Cr6AlGaN2 (Fm-3m)

This crystal was derived from Sc3GaN (Pm-3m; itself a constructed crystal) by replacing 50% of the Ga by Al in an ordered pattern, then replacing Sc by Cr.

We optimised the atoms and lattice with plane-wave r2SCAN in our DFT code, keeping the symmetry. We then ran rVV10+SOC (VASP) on the result. For comparison we relaxed it with the hybrid HSE06 (our DFT code) and PBEsol (our DFT code).

Computing times, on virtual CPUs of a shared AMD EPYC server
Method | k-points | One run
r2SCAN (our DFT code) | 7×7×7 | 22 s on 1 CPU
PBEsol (our DFT code) | 7×7×7 | 20 s on 1 CPU
rVV10+SOC (VASP) | 7×7×7 | not given
r2SCAN (our DFT code, second run) | 7×7×7 | 13 s on 1 CPU
rMS-RPBEl (VASP) | 7×7×7 | not given
HSE06 (our DFT code) | 7×7×7 | 48 s on 6 CPUs
PBEsol+DMFT (w2dynamics) | 12×12×12 | not given
One run is the wall time to compute the 10-atom cell from scratch, at fixed geometry with those k-points, plus any analysis of its bands, orbitals and charges, which differs between methods. DMFT's k-points and times are for primitive cells, which can have fewer atoms, and one run covers its bands and all the iterations of its loop.

The properties listed below are for a state with no moment on Cr. HSE06 tends to make a metal's bands too wide and its moments too large, so a GGA is often nearer to measurement. The density of states is a broadened average over interpolated bands, and can be 20% or more from the value at the Fermi level itself.

data_Cr6AlGaN2
_symmetry_space_group_name_H-M 'Fm-3m'
_symmetry_Int_Tables_number 225
_cell_length_a 7.591
_cell_length_b 7.591
_cell_length_c 7.591
_cell_angle_alpha 90
_cell_angle_beta 90
_cell_angle_gamma 90
loop_
_atom_site_label
_atom_site_fract_x
_atom_site_fract_y
_atom_site_fract_z
N1 0.25 0.25 0.25
Cr1 0 0.25 0.25
Al1 0 0 0
Ga1 0 0 0.5

Formation energy (eV/atom): r2SCAN gives −0.131, HSE06 gives 0.409, PBEsol gives −0.369
Volume per atom (Å³): r2SCAN gives 10.93, HSE06 gives 10.74, PBEsol gives 10.79
Bulk modulus (GPa): HSE06 gives 262, PBEsol gives 260
Density of states at E_F (states/eV per atom): r2SCAN gives 0.91, HSE06 gives 0.64, PBEsol gives 1.00, rVV10+SOC gives 1.04
Shear modulus (GPa): PBEsol gives 127
Debye temperature from elasticity (K): PBEsol gives 653

It has no band gap in r2SCAN, and the states at the Fermi level are mainly Cr d. It has none in HSE06 either. The machine-learned potential PET-OMat-S disagrees on the shear modulus, giving 83 GPa. Dynamical mean-field theory (PBEsol+DMFT in w2dynamics; U = 5.7 eV and J = 0.7 eV on Cr d; a static U of 6 eV on N p) describes the paramagnet at 600 K. Such results depend on U and J, and some true Mott insulators stay metals. The paramagnet is a Fermi liquid. It has a mass enhancement of 1.7 and unscreened d moments of up to 0.7 μB.

At 0 K, r2SCAN finds no imaginary vibration at the zone centre.